Relaxed surfaces of Mo2Mg4O9 (P-3c1)

Miller indices refer to the conventional cell with roughly a = 5.1 Å, c = 13.8 Å. A slab's termination, or an adsorbate's site, needn't be the most stable one. Unless it was free, the lattice is the bulk crystal's, which may come from another functional.

A (10-14) slab (32 Mg, 16 Mo and 72 O atoms), relaxed in r2SCAN with the first 54 atoms held:
120
Lattice="5.1684 0 0 0 22.4541 0 0 0 25.27" pbc="T T F"
O 3.292 1.012 10.726
O 1.661 4.914 10.731
O 3.391 8.588 10.72
O 1.877 12.239 10.726
O 3.507 16.141 10.731
O 1.777 19.815 10.72
Mo 2.584 10.478 10.901
Mo 2.584 21.705 10.901
Mg 2.584 3.08 11.015
Mg 2.584 6.794 10.977
Mg 2.584 14.307 11.015
Mg 2.584 18.021 10.977
Mg 0 1.529 11.439
Mg 0 12.756 11.439
Mg 0 9.042 11.476
Mg 0 20.27 11.476
Mo 0 5.358 11.553
Mo 0 16.585 11.553
O 4.461 3.597 11.728
O 0.807 7.248 11.734
O 4.245 10.922 11.723
O 0.708 14.824 11.728
O 4.362 18.475 11.734
O 0.923 22.149 11.723
O 1.631 9.945 12.462
O 3.538 21.172 12.462
O 3.555 6.134 12.577
O 1.614 17.361 12.577
O 1.631 2.322 12.693
O 3.538 13.549 12.693
O 4.245 1.345 13.432
O 0.807 5.019 13.421
O 4.461 8.67 13.427
O 0.923 12.572 13.432
O 4.362 16.246 13.421
O 0.708 19.897 13.427
Mo 0 6.909 13.602
Mo 0 18.136 13.602
Mg 0 3.225 13.679
Mg 0 10.738 13.716
Mg 0 14.452 13.679
Mg 0 21.965 13.716
Mg 2.584 9.187 14.14
Mg 2.584 20.414 14.14
Mg 2.584 5.474 14.177
Mg 2.584 16.701 14.177
Mo 2.584 1.789 14.254
Mo 2.584 13.016 14.254
O 1.877 0.028 14.429
O 3.391 3.679 14.435
O 1.661 7.353 14.424
O 3.292 11.255 14.429
O 1.777 14.906 14.435
O 3.507 18.58 14.424
O 1.659 9.525 7.414
O 3.509 20.752 7.414
O 4.513 1.167 7.979
O 0.564 4.596 8.03
O 0.655 12.394 7.979
O 4.604 15.823 8.03
O 4.287 8.401 8.078
O 0.881 19.628 8.078
Mg 0.084 10.403 8.262
Mg 5.084 21.63 8.262
Mo 5.079 2.914 8.484
Mo 0.089 14.141 8.484
Mg 0.063 6.744 8.551
Mg 5.106 17.971 8.551
Mg 2.661 1.327 8.768
O 3.246 3.319 8.769
Mo 2.648 8.96 8.754
Mg 2.507 12.554 8.768
O 1.923 14.546 8.769
Mo 2.52 20.187 8.754
Mg 2.396 5.084 8.856
O 1.967 7.045 8.87
Mg 2.772 16.311 8.856
O 3.202 18.272 8.87
O 3.47 10.856 8.958
O 1.699 22.083 8.958
O 1.053 2.262 9.786
O 4.115 13.489 9.786
O 1 9.658 9.914
O 4.169 20.885 9.914
O 4.176 5.851 9.978
O 0.993 17.078 9.978
O 4.208 6.39 15.134
O 0.96 17.618 15.134
O 1.018 2.629 15.232
O 4.151 13.856 15.232
O 0.974 9.936 15.314
O 4.195 21.163 15.314
O 3.497 1.412 16.166
O 1.672 12.639 16.166
O 2.005 5.252 16.287
Mg 2.435 7.244 16.319
O 3.422 8.96 16.284
O 3.164 16.479 16.287
Mg 2.733 18.471 16.319
O 1.746 20.187 16.284
Mo 2.68 3.32 16.4
Mo 2.489 14.547 16.4
Mg 2.593 10.875 16.521
Mg 2.575 22.102 16.521
Mg 0.095 5.571 16.629
Mg 5.073 16.798 16.629
Mo 0.103 9.484 16.848
Mo 5.066 20.711 16.848
Mg 0.111 1.876 16.89
Mg 5.057 13.103 16.89
O 4.319 3.886 17.061
O 0.489 7.641 17.082
O 0.85 15.113 17.061
O 4.68 18.868 17.082
O 4.403 11.154 17.157
O 0.765 22.381 17.157
O 1.687 2.767 17.734
O 3.482 13.994 17.734
O 1.342 9.989 17.974
O 3.826 21.216 17.974

A (10-14) slab (32 Mg, 16 Mo and 72 O atoms), relaxed in r2SCAN with the first 54 atoms held:
120
Lattice="5.1684 0 0 0 22.4541 0 0 0 25.3851" pbc="T T F"
O 3.391 1.45 10.835
O 1.877 5.101 10.841
O 3.507 9.003 10.846
O 1.777 12.677 10.835
O 3.292 16.328 10.841
O 1.661 20.23 10.846
Mo 2.584 3.34 11.016
Mo 2.584 14.567 11.016
Mg 2.584 7.169 11.13
Mg 2.584 10.883 11.093
Mg 2.584 18.396 11.13
Mg 2.584 22.11 11.093
Mg 0 1.905 11.591
Mg 0 5.618 11.554
Mg 0 13.132 11.591
Mg 0 16.845 11.554
Mo 0 9.447 11.668
Mo 0 20.674 11.668
O 0.807 0.11 11.849
O 4.245 3.784 11.838
O 0.708 7.686 11.843
O 4.362 11.337 11.849
O 0.923 15.011 11.838
O 4.461 18.913 11.843
O 1.631 2.807 12.577
O 3.538 14.034 12.577
O 1.614 10.223 12.693
O 3.555 21.45 12.693
O 3.538 6.411 12.808
O 1.631 17.638 12.808
O 4.461 1.532 13.542
O 0.923 5.434 13.547
O 4.362 9.108 13.536
O 0.708 12.759 13.542
O 4.245 16.661 13.547
O 0.807 20.335 13.536
Mo 0 10.998 13.717
Mo 0 22.225 13.717
Mg 0 3.6 13.831
Mg 0 7.314 13.794
Mg 0 14.827 13.831
Mg 0 18.541 13.794
Mg 2.584 2.049 14.255
Mg 2.584 9.563 14.293
Mg 2.584 13.276 14.255
Mg 2.584 20.79 14.293
Mo 2.584 5.878 14.369
Mo 2.584 17.105 14.369
O 1.661 0.215 14.539
O 3.292 4.117 14.544
O 3.507 11.442 14.539
O 1.877 15.344 14.544
O 1.777 7.768 14.55
O 3.391 18.995 14.55
O 3.823 6.371 7.292
O 1.676 2.385 7.528
O 3.497 13.594 7.535
O 0.763 5.208 8.107
O 4.512 16.477 8.092
O 0.57 19.895 8.144
O 4.301 1.275 8.193
O 4.677 8.72 8.183
O 0.864 12.466 8.207
Mg 0.102 3.269 8.375
Mo 5.063 6.877 8.419
Mg 5.077 14.476 8.38
Mg 5.085 10.775 8.642
Mo 5.076 18.223 8.602
Mg 2.571 5.49 8.748
Mg 0.073 22.084 8.676
Mo 2.664 1.838 8.869
Mo 2.505 13.023 8.87
Mg 2.659 16.633 8.884
O 3.246 18.631 8.896
O 1.743 7.399 8.981
Mg 2.732 9.113 8.959
O 3.177 11.107 8.983
Mg 2.398 20.403 8.968
O 1.979 22.361 8.983
O 3.492 3.729 9.102
O 1.695 14.935 9.076
O 1.05 17.573 9.905
O 1.009 2.501 10.032
O 4.193 6.422 9.952
O 4.161 13.749 10.033
O 0.97 9.965 10.131
O 4.186 21.167 10.093
O 0.983 10.505 15.292
O 4.198 21.708 15.254
O 0.975 2.796 15.434
O 4.159 6.717 15.353
O 1.007 17.924 15.353
O 4.118 14.099 15.48
O 1.677 5.489 16.284
O 3.474 16.737 16.309
Mg 2.436 0.106 16.427
O 3.426 1.82 16.404
O 3.189 9.312 16.402
Mg 2.77 11.27 16.417
O 1.991 20.565 16.402
Mo 2.504 7.381 16.516
O 1.922 13.042 16.489
Mg 2.509 15.04 16.501
Mo 2.663 18.65 16.515
Mg 2.598 3.728 16.637
Mg 5.095 9.589 16.709
Mg 0.083 20.897 16.743
Mo 0.092 13.45 16.784
Mo 0.106 2.342 16.966
Mg 5.066 5.949 17.01
Mg 0.091 17.196 17.005
O 0.492 0.498 17.202
O 0.867 7.944 17.192
O 4.599 11.778 17.241
O 4.304 19.207 17.178
O 4.405 4.011 17.278
O 0.657 15.195 17.294
O 1.671 18.079 17.85
O 3.492 6.834 17.858
O 1.345 2.848 18.093

A (10-12) slab (24 Mg, 12 Mo and 54 O atoms), relaxed in r2SCAN with the first 34 atoms held:
90
Lattice="5.1684 0 0 0 16.2411 0 0 0 26.7658" pbc="T T F"
Mg 0 5.923 11.377
Mg 2.584 14.043 11.377
Mg 2.584 3.636 11.654
Mg 0 11.757 11.654
O 1.661 1.781 12.047
O 1.631 7.102 12.006
O 0.923 9.902 12.047
O 0.954 15.222 12.006
O 0.807 4.316 12.217
O 1.777 12.437 12.217
Mo 0 2.473 12.674
Mo 2.584 10.594 12.674
Mg 2.584 0.146 12.925
Mg 0 8.267 12.925
O 4.461 6.22 13.341
O 3.292 14.341 13.341
O 4.461 0.871 13.425
O 3.555 3.546 13.383
O 3.292 8.992 13.425
O 4.198 11.666 13.383
Mg 2.584 6.945 13.841
Mg 0 15.066 13.841
Mo 0 4.618 14.091
Mo 2.584 12.739 14.091
O 0.807 2.775 14.549
O 1.777 10.896 14.549
O 1.661 5.31 14.719
O 0.923 13.431 14.719
O 0.954 8.11 14.759
O 1.631 16.231 14.759
Mg 2.584 3.456 15.111
Mg 0 11.576 15.111
Mg 0 1.169 15.389
Mg 2.584 9.289 15.389
O 1.798 5.115 7.371
O 0.786 13.236 7.371
Mg 0.1 5.714 8.069
Mg 2.484 13.835 8.069
O 4.342 4.003 8.389
O 3.411 12.124 8.389
O 3.724 6.685 8.613
O 4.028 14.805 8.613
Mo 2.717 4.893 8.869
Mo 5.036 13.013 8.869
Mg 0.157 2.626 9.38
Mg 2.428 10.746 9.38
O 0.732 0.531 9.509
O 1.852 8.652 9.509
O 2.037 3.123 9.587
O 0.548 11.243 9.587
O 1.061 5.864 9.76
O 1.523 13.984 9.76
Mo 2.578 7.107 10.245
Mo 0.006 15.227 10.245
Mg 2.532 1.236 10.286
Mg 0.052 9.356 10.286
O 3.364 5.234 10.792
O 4.389 13.354 10.792
O 4.224 2.407 11.023
O 4.23 7.784 11.023
O 3.529 10.528 11.023
O 3.523 15.905 11.023
O 4.224 4.684 15.742
O 3.523 7.428 15.742
O 3.529 12.805 15.742
O 4.23 15.549 15.742
O 3.364 1.858 15.974
O 4.389 9.978 15.974
Mg 2.532 5.856 16.479
Mo 0.006 8.105 16.521
Mg 0.052 13.976 16.479
Mo 2.578 16.226 16.521
O 1.061 1.228 17.006
O 1.523 9.348 17.006
O 2.037 3.969 17.178
O 0.548 12.089 17.178
O 0.732 6.56 17.257
O 1.852 14.681 17.257
Mg 0.157 4.466 17.386
Mg 2.428 12.586 17.386
Mo 2.717 2.199 17.897
Mo 5.036 10.319 17.897
O 3.724 0.407 18.153
O 4.028 8.527 18.153
O 4.342 3.088 18.376
O 3.411 11.209 18.376
Mg 0.1 1.377 18.697
Mg 2.484 9.498 18.697
O 1.798 1.976 19.395
O 0.786 10.097 19.395

A (10-13) slab (32 Mg, 16 Mo and 72 O atoms), relaxed in r2SCAN with the first 55 atoms held:
120
Lattice="5.1684 0 0 2.5842 19.0773 0 0 0 29.1698" pbc="T T F"
O 4.461 9.85 11.888
Mg 5.168 11.938 11.881
O 6.946 16.166 12.002
O 1.631 3.463 12.059
Mo 2.584 14.27 12.091
Mo 5.168 8.132 12.31
O 6.122 18.939 12.342
O 5.975 6.236 12.398
Mg 2.584 10.464 12.52
O 3.292 12.552 12.513
O 4.245 2.6 12.93
Mg 5.168 4.496 12.907
O 4.198 15.183 12.995
Mg 2.584 6.792 13.083
O 1.661 8.688 13.061
Mg 5.168 0.825 13.471
O 3.292 17.814 13.477
O 3.391 5.053 13.592
O 6.122 11.426 13.649
Mo 2.584 3.156 13.68
O 4.215 7.825 13.931
Mo 2.584 16.096 13.9
O 6.946 14.199 13.988
O 1.877 1.438 14.103
Mg 5.168 18.427 14.109
O 3.507 10.564 14.519
Mg 2.584 12.459 14.497
O 0.97 4.069 14.585
Mg 5.168 14.756 14.673
O 6.092 16.651 14.65
O 1.877 6.7 15.067
Mg 2.584 8.788 15.06
O 4.215 0.312 15.239
O 4.362 13.016 15.182
Mo 5.168 11.119 15.27
Mo 2.584 4.982 15.49
O 3.538 15.789 15.521
O 3.391 3.085 15.578
Mg 5.168 7.313 15.699
O 5.876 9.401 15.692
Mg 2.584 1.345 16.087
O 4.245 18.527 16.109
O 4.245 5.537 16.24
O 6.782 12.032 16.175
Mg 5.168 3.642 16.262
Mg 5.168 16.751 16.65
O 5.876 14.663 16.657
O 0.807 1.902 16.772
O 3.538 8.276 16.828
Mo 5.168 0.005 16.86
O 1.631 4.675 17.111
Mo 5.168 12.945 17.079
O 4.362 11.048 17.167
Mg 2.584 15.276 17.289
O 7.045 17.364 17.282
O 5.994 17.966 7.395
O 3.459 16.659 8.174
Mg 2.516 18.393 8.215
O 2.01 13.016 8.724
Mo 5.077 17.451 8.818
O 1.472 0.163 8.923
Mg 2.508 15.125 8.914
O 4.267 6.673 9.004
O 3.24 9.609 9.148
O 5.782 15.567 9.176
Mo 2.674 11.407 9.401
Mg 5.334 13.628 9.478
O 4.503 11.855 9.621
Mg 2.682 7.667 9.712
O 1.74 5.669 9.819
Mg 5.094 9.877 9.906
O 6.715 18.2 9.905
O 3.314 1.901 10.203
O 6.064 8.227 10.338
Mo 5.262 6.305 10.407
Mg 2.718 4.093 10.506
O 3.584 14.533 10.47
Mo 2.605 0.25 10.619
O 4.612 4.426 10.799
O 1.529 10.95 10.78
O 4.389 17.385 10.763
Mg 5.108 2.434 11.098
O 6.08 13.709 11.35
Mg 5.162 15.672 11.302
O 0.944 0.752 11.515
O 3.596 7.179 11.45
Mg 2.605 17.94 11.522
O 3.605 0.98 17.712
O 6.11 7.387 17.654
Mg 5.186 9.275 17.651
O 3.5 13.516 17.825
Mg 2.584 11.56 17.879
Mg 5.105 5.707 18.081
O 4.19 16.196 18.347
O 4.621 3.715 18.37
O 1.804 9.84 18.399
Mo 2.6 7.898 18.561
Mg 2.726 4.037 18.667
O 6.144 12.66 18.668
Mo 5.275 1.823 18.764
O 3.502 18.979 18.805
O 3.313 6.246 18.971
O 4.121 9.031 19.263
O 1.751 2.466 19.35
Mg 2.57 17.291 19.405
Mg 2.699 0.474 19.46
O 6.903 15.366 19.454
Mg 2.71 13.662 19.705
Mo 5.059 15.972 19.929
O 3.17 11.687 19.988
O 5.932 17.664 20.001
O 4.281 1.473 20.166
O 1.461 7.996 20.242
Mo 2.476 9.798 20.346
Mg 5.071 12.138 20.264
O 4.658 14.182 20.421
Mg 5.088 8.847 20.954
O 6.024 10.583 20.982
O 3.822 16.634 20.974
O 3.395 9.285 21.766

A (0001) slab (8 Mg, 4 Mo and 18 O atoms), relaxed in r2SCAN with the first 10 atoms held:
30
Lattice="5.1684 0 0 -2.5842 4.476 0 0 0 27.5332" pbc="T T F"
Mo 0 0 11.664
O -0.708 1.51 12.587
O 1.631 3.109 12.587
O -0.923 4.334 12.587
Mg 2.584 1.492 13.468
Mg 0 2.984 14.066
O 3.507 0.142 14.946
O 0.954 1.367 14.946
O 3.292 2.966 14.946
Mo 0 0 15.869
Mg 0 2.984 7.92
O 1.607 0.109 8.163
O 4.27 1.337 8.163
O 1.875 3.03 8.163
Mo 0 0 9.115
Mg 2.584 1.492 9.335
O 0.817 1.419 10.364
O -1.763 3.059 10.364
O 0.947 4.474 10.364
Mg 0 2.984 11.288
Mg 2.584 1.492 16.245
O 1.637 0.002 17.17
O 4.348 1.417 17.17
O 1.768 3.057 17.17
Mg 0 2.984 18.199
Mo 0 0 18.418
O 0.709 1.446 19.37
O -1.686 3.139 19.37
O 0.977 4.367 19.37
Mg 2.584 1.492 19.613
